Ta3Ru4Zn (R-3m)

This crystal was derived from V3Ru4Zn (R-3m; itself a constructed crystal) by replacing V by Ta.

Method
The DFT code relaxed the cell in r2SCAN, with the DFT code's soft PAW datasets, plane waves to 500 eV, Gaussian smearing of 0.1 eV. A copy was also relaxed with the hybrid HSE06, PBEsol and the machine-learned potential PET-OMat-S.

Computing times, on virtual CPUs of a shared AMD EPYC server
Method | k-points | One run
r2SCAN | 11×11×11 | 89 s on 1 CPU
PBEsol | 11×11×11 | 67 s on 1 CPU
r2SCAN+SOC | 11×11×11 | 2.2 min on 2 CPUs
HSE06 | 9×9×9 | 37 s on 12 CPUs
PET-OMat-S | n/a | under 1 s on 1 CPU
One run is the wall time to compute the 8-atom cell from scratch, at fixed geometry with those k-points, plus any analysis of its bands, orbitals and charges, which differs between methods.

HSE06 tends to make a metal's bands too wide and its moments too large, so a GGA is often nearer to measurement. The density of states is a broadened average over interpolated bands, and can be 20% or more from the value at the Fermi level itself.

Structure
The crystal is trigonal (R-3m). Its primitive cell in fractional coordinates:
a, b, c = 4.395, 4.395, 7.644 Å; α, β, γ = 90°, 106.71°, 120°
Ta 0 0 0
Ta 0.4916 0.2458 0.7375
Ta 0.5084 0.7542 0.2625
Zn 0 0.5 0.5
Ru 0.2479 0.124 0.3719
Ru 0.7521 0.876 0.6281
Ru 0.7481 0.374 0.1221
Ru 0.2519 0.626 0.8779

Stability
At 0 K, PBEsol finds no imaginary vibration at the zone centre.

Properties
Property | r2SCAN | HSE06 | PBEsol | PET-OMat-S
Formation energy (eV/atom) | −0.474 | −0.621 | −0.390 | −0.405
Volume per atom (Å³) | 15.08 | 14.97 | 14.87 | 15.41
Bulk modulus (GPa) | 259 | n/a | 263 | 233
Density of states at E_F (states/eV per atom) | 0.52 | 0.29 | 0.53 | n/a
Shear modulus (GPa) | 109 | n/a | 104 | 86
Debye temperature from elasticity (K) | 378 | n/a | 368 | 337
Highest phonon at Γ (cm⁻¹) | n/a | n/a | 220 | 202

It has no band gap in r2SCAN, and the states at the Fermi level are mainly Ru d and Ta d. It has none in HSE06 either.